Relaxed structures: amorphous La31Al7Te62 oxide

A learned potential made each cell by melting and quenching, and DFT then relaxed it at 0 K.

A cell of the glass, with its volume free (Al3La11O65Te22), relaxed in r2SCAN+rVV10:
101
Lattice="11.8534 0 0 0 11.8534 0 0 0 11.8534" pbc="T T T"
O 7.673 7.233 0.036
O 10.766 0.504 0.118
Te 0.77 0.81 0.112
O 5.055 6.615 0.104
La 10.195 7.574 0.085
La 9.207 2.548 0.41
Te 1.58 9.099 0.384
O 4.605 3.617 0.601
O 9.26 10.058 0.58
O 11.642 5.76 0.962
O 5.019 0.801 1.093
O 9.037 5.115 1.178
O 5.91 9.075 1.244
La 6.591 5.293 1.416
O 0.039 9.093 1.469
Te 1.471 5.247 1.592
O 2.038 7.036 1.647
La 6.877 11.219 1.558
O 0.824 0.503 1.954
Te 4.857 2.398 2.025
O 6.665 2.896 2.148
O 8.692 0.888 2.207
La 10.603 11.037 2.497
O 9.909 7.711 2.661
O 9.841 3.106 2.778
Te 9.86 5.016 2.863
Te 4.27 7.735 3.03
O 2.361 9.538 2.99
O 5.54 6.344 3.122
O 8.413 10.058 3.16
Te 8.17 8.219 3.297
O 0.999 5.178 3.385
O 8.161 5.228 3.697
La 0.739 7.736 3.757
O 6.779 0.391 3.986
Te 8.461 1.556 3.972
O 3.052 6.961 4.284
O 5.143 8.803 4.315
O 0.128 10.062 4.293
Te 1.912 10.726 4.41
O 9.902 0.524 4.504
O 4.471 4.384 5.052
O 8.493 8.031 5.11
Te 0.091 3.216 5.217
Al 5.874 0.3 5.509
O 10.446 5.968 5.586
O 2.579 9.394 5.598
O 4.836 1.759 5.654
O 4.497 11.149 5.788
O 1.157 1.86 5.86
La 8.03 5.935 5.949
Al 4.462 9.389 5.856
O 0.995 7.174 6.19
O 10.362 3.084 6.273
Te 5.401 3.418 6.317
O 0.952 4.54 6.29
La 3.159 5.853 6.374
O 7.182 0.701 6.643
O 1.157 11.158 6.605
O 5.811 6.246 6.85
O 6.114 9.178 6.787
Te 11.561 6.103 7.072
O 3.913 8.099 7.158
La 2.906 0.983 7.323
Te 11.513 0.159 7.455
O 3.943 3.449 7.536
O 10.944 7.999 7.629
O 8.237 7.387 7.906
Te 5.673 7.795 7.949
Al 9.815 3.176 7.951
Te 9.357 8.944 8.044
La 1.521 9.023 8.043
O 8.659 4.534 8.06
O 11.195 10.424 8.435
Te 7.273 0.871 8.523
O 9.023 1.74 8.483
O 5.333 11.666 8.524
O 0.827 0.968 8.64
O 1.814 6.577 8.597
O 6.244 2.427 8.683
O 2.919 10.786 8.699
O 11.282 3.453 8.836
O 4.301 5.763 9.219
Te 8.052 5.434 9.709
O 3.572 1.234 9.936
O 3.37 8.397 9.94
O 9.43 8.792 9.908
La 4.429 3.434 10.028
Te 4.19 11.311 9.961
O 2.035 3.739 10.139
Te 2.898 6.605 10.175
Te 0.247 4.32 10.276
O 9.777 5.782 10.266
Te 8.865 10.929 10.802
O 7.626 4.015 10.888
O 0.648 8.196 10.874
O 7.107 10.214 10.861
O 1.333 10.88 11.404
Te 6.065 8.173 11.458
O 8.017 0.653 11.566
O 11.473 3.121 11.579

A cell of the glass, with its volume free (Al2La12O67Te23), relaxed in r2SCAN+rVV10:
104
Lattice="12.0754 0 0 0 12.0754 0 0 0 12.0754" pbc="T T T"
O 7.367 11.197 0.017
O 6.251 6.342 0.224
O 10.683 1.819 0.286
O 8.843 8.708 0.297
O 4.253 11.918 0.263
O 9.287 5.934 0.433
O 4.441 9.13 0.376
O 10.714 10.933 0.508
Te 4.121 3.455 0.815
La 8.65 0.76 1.211
O 8.365 3.381 1.207
La 0.465 0.192 1.403
Te 4.734 10.608 1.445
O 6.215 1.257 1.949
Te 9.937 5.137 1.996
O 4.821 4.595 2.099
O 2.894 10.652 2.266
La 10.195 9.045 2.39
Te 1.844 9.018 2.518
La 6.177 6.499 2.585
O 10.774 6.721 2.552
O 0.353 10.182 2.683
O 10.641 0.797 2.786
O 7.786 8.402 2.82
O 3.979 8.112 2.999
O 8.425 5.33 3.122
O 8.811 10.865 3.178
O 1.457 1.287 3.273
Te 2.63 2.69 3.604
O 8.227 1.367 3.728
Te 6.125 1.068 3.784
O 3.966 1.357 3.961
Te 7.31 9.683 4.121
Te 9.803 0.415 4.43
O 2.03 9.086 4.396
O 6.189 2.775 4.503
O 5.965 8.138 4.674
O 11.097 8.531 4.744
O 6.046 5.448 4.812
Te 4.037 8.408 4.885
La 8.136 3.844 5
O 4.359 10.238 5.052
La 2.396 11.58 5.138
O 10.091 2.204 5.274
O 2.095 3.109 5.324
O 8.455 9.061 5.427
Te 10.413 6.967 5.451
O 12.035 6.061 5.799
O 0.183 12.04 5.793
O 7.945 11.711 6.115
Te 5.965 6.124 6.567
Te 4.073 2.48 6.926
O 7.608 5.221 6.891
O 3.255 0.774 6.957
La 0.651 4.24 7.024
Te 6.991 0.929 7.117
Al 10.121 2.269 7.095
O 1.961 10.187 7.084
O 4.695 4.936 7.238
O 8.27 2.321 7.257
O 10.056 7.473 7.267
O 10.312 4.051 7.365
O 11.924 2.083 7.517
Te 0.787 8.807 7.47
Te 12.026 0.11 7.623
O 10.143 0.388 7.623
La 9.026 9.964 7.567
O 11.427 10.045 7.708
O 2.751 3.309 7.988
Te 5.366 10.059 8.006
O 6.933 9.048 8.132
O 4.149 8.673 8.2
O 5.219 2.231 8.472
O 7.195 0.024 8.722
La 9.069 5.629 8.706
O 1.285 5.087 9.328
O 1.111 8.566 9.317
O 6.374 5.584 9.522
La 4.086 4.513 9.638
Te 2.118 1.242 9.827
O 5.26 10.491 9.854
O 2.828 11.625 9.866
O 8.628 7.392 10.123
O 9.31 10.269 10.079
O 10.986 6.245 10.322
O 4.071 6.846 10.436
La 3.13 9.335 10.406
O 9.582 3.672 10.516
La 5.633 0.745 10.564
O 3.545 2.128 10.639
Te 5.962 7.088 10.611
Te 11.199 2.668 10.816
Te 0.636 5.813 10.901
Te 7.833 9.642 11.06
O 7.689 1.826 11.229
Te 11.577 9.996 11.151
O 0.987 1.229 11.374
Al 9.764 7.31 11.457
O 5.572 3.364 11.627
Te 7.734 3.684 11.559
O 0.049 4.127 11.728
O 3.083 4.627 11.892
O 11.276 8.276 11.921
O 1.213 10.141 11.974

A cell of the glass, with its volume free (Al3La11O65Te22), relaxed in r2SCAN+rVV10:
101
Lattice="11.9274 0 0 0 11.9274 0 0 0 11.9274" pbc="T T T"
O 5.695 3.779 0.033
O 7.29 11.568 0.01
O 2.357 3.104 0.393
La 5.107 6.001 0.388
O 6.932 7.824 0.497
O 11.482 10.622 0.522
La 4.331 1.951 0.74
Te 5.799 9.307 0.928
O 0.127 4.553 0.977
O 4.298 8.266 1.202
O 9.555 0.478 1.285
La 9.988 2.924 1.351
Te 1.94 4.626 1.47
O 4.5 11.44 1.49
O 0.007 1.447 1.58
Te 8.356 6.46 1.61
O 10.744 7.222 1.581
Te 0.441 8.088 1.606
Te 7.755 0.077 1.737
O 7.369 1.925 1.686
Te 2.675 11.17 1.878
Al 11.052 11.595 1.985
O 6.703 5.748 2.258
O 2.596 1.049 2.437
O 1.38 6.666 2.406
O 9.253 4.879 2.5
O 4.455 3.495 2.937
O 9.931 10.508 2.907
O 1.372 3.759 3.112
O 0.47 11.55 3.188
La 6.978 3.643 3.347
Te 0.736 1.603 3.388
O 10.639 2.078 3.631
O 11.778 8.428 3.748
O 3.137 10.532 3.673
La 11.538 5.642 3.816
Te 10.15 9.272 4.34
O 6.811 1.357 4.679
Te 3.887 3.648 4.738
O 3.624 5.684 4.702
O 8.496 3.563 5.025
O 2.879 8.306 5.04
O 4.042 1.382 5.11
Al 10.079 2.827 5.143
Te 1.979 9.995 5.115
Te 5.484 0.152 5.174
O 5.65 3.966 5.296
O 11.359 3.954 5.472
O 10.056 6.317 5.524
O 1.068 6.266 5.736
O 10.826 10.259 5.709
Te 8.204 6.253 5.788
Te 2.831 6.656 6.13
O 0.746 0.98 6.373
O 3.077 10.794 6.365
O 9.812 1.729 6.498
O 8.431 7.905 6.749
O 5.721 0.368 7.036
La 7.162 2.786 7.054
Te 6.486 8.891 7.106
O 8.142 5.09 7.235
La 2.966 1.034 7.422
O 6.161 7.054 7.404
O 2.51 4.779 7.467
La 11.663 4.988 7.505
Te 11.216 0.959 7.554
O 4.622 2.963 7.552
O 11.698 7.432 8.284
O 11.677 2.596 8.366
Te 10.364 8.723 8.396
O 5.062 9.29 8.365
O 7.59 9.785 8.358
Te 3.789 4.134 8.749
O 1.285 0.375 9.129
O 7.559 1.581 9.07
O 9.841 5.217 9.183
O 2.683 2.76 9.341
O 6.635 4.07 9.328
La 7.625 6.336 9.335
O 3.805 11.597 9.31
La 6.246 11.497 9.44
O 11.372 9.95 9.709
O 9.369 7.969 9.765
Al 4.769 8.454 9.881
O 0.488 4.886 9.992
Te 1.877 6.919 10.187
O 5.485 6.917 10.224
O 3.044 8.435 10.183
Te 2.244 11.105 10.217
O 10.848 0.674 10.626
O 5.504 1.594 10.634
Te 7.015 2.763 10.636
La 0.702 2.365 10.669
Te 10.736 5.345 10.833
O 5.416 9.697 11.022
Te 10.293 10.896 10.992
O 10.408 3.486 11.134
O 2.88 5.823 11.318
O 0.714 7.567 11.523
O 2.426 0.41 11.645
O 8.329 5.58 11.866

A cell of the glass, with its volume free (Al2La10O62Te22), relaxed in r2SCAN+rVV10:
96
Lattice="11.4736 0 0 0 11.4736 0 0 0 11.4736" pbc="T T T"
La 7.545 0.238 0.003
O 1.883 7.996 0.331
Te 2.922 9.504 0.401
O 1.649 11.022 0.46
Te 4.199 1.685 0.685
Te 0.041 3.473 0.722
Te 7.186 3.796 0.757
O 10.543 9.954 0.755
O 6.037 1.981 1.046
O 8.739 5.058 1.062
Te 0.081 0.098 1.406
O 1.29 4.712 1.42
O 10.442 7.056 1.608
O 8.024 8.212 1.664
Te 6.205 8.527 1.734
O 6.293 10.405 1.743
O 1.002 1.988 1.759
Te 4.425 5.295 1.99
O 8.883 0.275 2.147
O 3.833 0.783 2.255
O 4.105 3.532 2.658
O 7.82 3.617 2.804
O 3.143 6.327 2.811
O 0.792 9.003 2.917
La 9.724 9.212 2.981
O 3.501 9.491 3.045
La 0.784 6.332 3.08
O 5.879 5.597 3.187
Te 8.714 5.314 3.281
O 10.434 4.6 3.502
O 6.301 8.715 3.73
Te 8.588 1.132 3.799
O 6.764 1.478 3.777
La 2.345 2.393 3.905
La 5.294 11.038 3.976
Te 2.064 9.484 4.212
O 1.918 11.413 4.303
O 10.365 7.573 4.59
O 8.307 10.91 4.622
La 6.017 3.664 4.707
O 1.265 4.347 4.923
Te 5.088 7.618 4.966
O 4.348 1.597 5.096
O 0.115 1.711 5.07
O 8.291 4.768 5.125
O 10.998 10.324 5.175
O 3.933 4.683 5.263
O 1.791 6.921 5.265
O 4.517 9.303 5.64
La 10.554 3.726 6.021
O 6.609 7.347 5.992
Te 0.508 0.167 6.059
Te 2.431 5.355 6.157
O 5.972 0.059 6.417
Te 10.894 7.914 6.378
O 8.14 1.985 6.488
O 10.536 6.112 6.849
O 4.034 7.002 6.81
O 2.808 2.281 6.943
Te 4.687 1.418 7.005
O 9.21 8.545 7.004
La 8.134 10.947 7.013
O 6.502 4.184 7.118
O 10.425 0.53 7.248
La 8.081 6.212 7.215
Te 3.24 8.544 7.624
O 0.494 3.302 7.823
O 3.848 0.138 8.12
Te 7.557 2.903 8.058
O 9.031 4.053 8.082
O 2.203 7.35 8.625
O 4.839 8.973 8.589
Te 1.982 2.65 8.735
O 2.901 4.242 9.013
O 8.838 0.698 9.297
Te 10.699 0.826 9.286
Te 5.146 5.417 9.321
O 6.459 10.746 9.295
O 6.773 6.519 9.353
O 11.094 10.471 9.398
Te 6.966 8.817 9.457
Al 4.594 10.692 9.461
O 3.058 9.907 10.05
O 6.048 3.975 10.177
La 1.681 6.061 10.412
O 10.884 7.752 10.351
O 8.569 9.494 10.407
Al 10.351 9.39 10.565
O 1.104 3.275 10.676
O 4.163 6.138 10.729
O 10.877 5.232 10.933
O 4.802 0.298 10.97
O 6.014 8.783 11.043
O 10.712 0.985 11.427
Te 9.658 6.586 11.414
O 8.295 2.564 11.451

A cell of the glass, with its volume free (Al3La11O65Te22), relaxed in r2SCAN+rVV10:
101
Lattice="11.7756 0 0 0 11.7756 0 0 0 11.7756" pbc="T T T"
O 7.164 1.38 0.018
Te 7.222 4.429 0.037
La 4.172 6.85 0.033
O 1.088 2.438 0.345
O 11.633 4.72 0.313
Te 10.243 9.961 0.285
O 4.058 2.08 0.44
O 9.215 8.428 0.449
O 6.233 8.522 0.659
O 8.434 11.266 0.767
Te 0.47 0.731 0.955
O 2.707 8.57 1.135
O 1.98 11.274 1.117
O 5.946 6.086 1.589
Te 7.761 0.938 1.82
O 3.351 5.29 1.809
Te 6.986 7.797 2.264
La 3.671 0.826 2.428
Te 4.933 4.372 2.362
O 6.157 0.202 2.455
La 1.406 3.855 2.491
Te 1.965 9.393 2.618
O 1.231 1.395 2.719
O 10.785 3.341 3.03
O 8.076 4.102 3.046
Te 9.984 5.026 3.014
O 7.577 9.583 3.084
O 3.633 3.071 3.225
O 9.417 11.76 3.248
O 0.045 5.836 3.304
O 5.451 8.124 3.311
O 3.488 10.268 3.256
O 2.032 7.907 3.936
Te 9.568 9.98 3.857
O 5.244 5.128 4.049
O 6.234 2.699 4.119
La 5.764 10.356 4.506
Al 0.878 6.674 4.589
La 11.295 1.228 4.728
O 11.241 10.535 4.696
O 4.527 0.755 4.792
O 1.194 2.98 4.903
Te 7.594 3.976 4.859
O 9.523 5.192 4.858
La 4.21 6.976 5.016
O 2.106 5.498 5.143
O 8.663 2.423 5.248
Te 4.775 2.519 5.377
O 8.497 10.47 5.42
O 1.42 0.131 5.904
O 0.086 7.379 5.936
O 5.819 8.327 6.085
O 3.442 9.256 6.171
Te 1.703 4.012 6.366
O 9.082 8.056 6.408
La 1.016 9.501 6.404
O 6.077 2.6 6.746
O 10.061 0.911 6.827
O 4.552 5.459 6.827
O 0.044 4.581 6.866
O 5.675 10.878 6.878
Te 8.295 1.58 7.076
La 10.143 6.093 7.225
Te 8.859 9.672 7.241
Te 2.342 0.833 7.423
Te 4.923 9.281 7.474
O 10.712 9.954 7.638
O 0.907 2.003 7.735
O 8.899 3.224 7.781
O 6.895 5.915 8.376
O 6.962 8.725 8.42
O 1.67 11.156 8.439
Te 5.177 5.008 8.521
O 2.007 8.509 8.546
La 11.073 0.27 8.939
Te 1.803 6.687 8.878
O 11.696 6.788 8.923
O 9.079 7.306 9.235
O 4.305 6.483 9.318
O 8.645 1.166 9.352
O 3.025 2.108 9.459
Al 9.201 3.031 9.56
O 10.362 4.506 9.695
Te 7.265 7.37 9.652
O 7.72 3.641 10.205
O 6.742 10.705 10.408
O 9.569 10.753 10.446
Te 4.536 1.707 10.451
O 10.625 2.234 10.513
Te 0.172 3.632 10.574
La 2.036 9.9 10.621
O 4.111 11.596 10.589
O 1.929 6.815 10.74
O 4.417 9.062 10.707
Al 8.069 0.099 10.75
O 0.557 0.008 10.893
O 5.606 4.966 10.989
La 10.57 6.707 11.064
O 11.641 8.966 11.182
O 8.309 5.933 11.591
Te 5.415 10.323 11.661

A cell of the glass, with its volume free (Al2La12O65Te22), relaxed in r2SCAN+rVV10:
101
Lattice="11.7577 0 0 0 11.7577 0 0 0 11.7577" pbc="T T T"
O 6.215 3.408 0.084
O 3.466 6.972 0.226
Te 4.511 11.015 0.193
O 0.221 3.291 0.397
O 0.733 7.542 0.457
La 6.101 7.543 0.522
O 9.711 0.457 0.634
O 8.035 8.977 0.649
Te 9.779 8.311 0.748
Te 0.94 5.62 0.846
O 7.858 5.841 0.836
O 6.16 11.587 0.86
Te 2.525 8.416 1.003
O 4.51 9.321 1.102
Te 11.443 11.566 1.085
O 10.826 5.404 1.263
O 3.056 3.835 1.413
O 5.317 5.384 1.441
O 3.338 11.735 1.472
Te 10.735 3.243 1.773
Te 6.942 4.359 1.765
O 11.631 1.4 2.211
O 10.204 9.035 2.408
O 7.789 1.48 2.462
Te 8.334 11.445 2.504
O 1.465 5.997 2.593
O 5.378 3.287 2.931
Te 3.891 4.504 2.921
O 6.283 8.177 3.09
O 0.014 3.614 3.299
Te 2.706 0.584 3.484
O 6.919 5.473 3.544
Te 5.501 9.795 3.647
O 9.844 11.65 3.63
Te 8.645 6.494 3.897
O 1.958 10.536 3.876
O 7.111 11.15 4.031
O 4.45 0.338 4.053
O 3.066 3.195 4.199
O 3.778 8.553 4.169
O 9.527 4.907 4.294
La 6.35 1.758 4.583
La 10.699 9.604 4.617
La 11.386 1.572 4.708
La 0.148 5.532 4.733
O 10.334 7.394 4.908
La 5.432 6.805 5.199
O 2.051 1.003 5.328
O 8.9 2.2 5.384
Te 2.501 9.208 5.414
O 5.909 9.391 5.479
O 2.356 5.385 5.573
O 7.783 6.817 5.561
O 4.987 4.528 5.802
O 8.808 9.731 5.855
O 11.294 3.487 6.088
Te 3.276 3.789 6.076
O 11.222 11.486 6.177
O 4.516 1.857 6.251
Al 7.204 10.255 6.353
O 3.243 10.549 6.448
O 6.78 0.206 6.621
O 3.567 7.847 6.602
Al 3.254 0.603 6.69
Te 9.497 3.39 6.721
O 11.323 6.305 7.089
La 9.13 7.608 7.374
O 5.914 6.97 7.616
Te 10.057 11.273 7.642
O 9.882 2.016 7.948
O 10.633 9.437 7.864
O 2.171 1.332 7.966
O 7.327 9.494 7.981
Te 6.021 1.317 8.059
O 4.476 0.229 8.219
Te 6.197 5.354 8.514
O 8.095 5.469 8.462
Te 3.71 7.758 8.526
O 1.823 7.986 8.634
Te 0.432 5.898 8.689
O 3.707 5.898 8.839
O 11.258 11.69 9.019
O 10.997 4.487 9.184
O 6.896 0.513 9.536
O 4.578 2.546 9.526
Te 3.002 1.457 9.658
O 11.1 7.088 9.684
O 8.413 7.907 9.832
La 0.393 9.493 9.812
Te 7.628 9.631 9.871
La 11.331 2.25 9.992
O 2.038 3.016 10.115
O 6.071 5.884 10.32
O 5.926 9.174 10.455
La 9.176 5.417 10.623
O 9.26 3.141 10.965
La 4.106 4.468 11.093
O 0.55 0.343 11.313
O 2.32 9.539 11.285
La 7.605 1.606 11.528
O 10.58 9.712 11.527
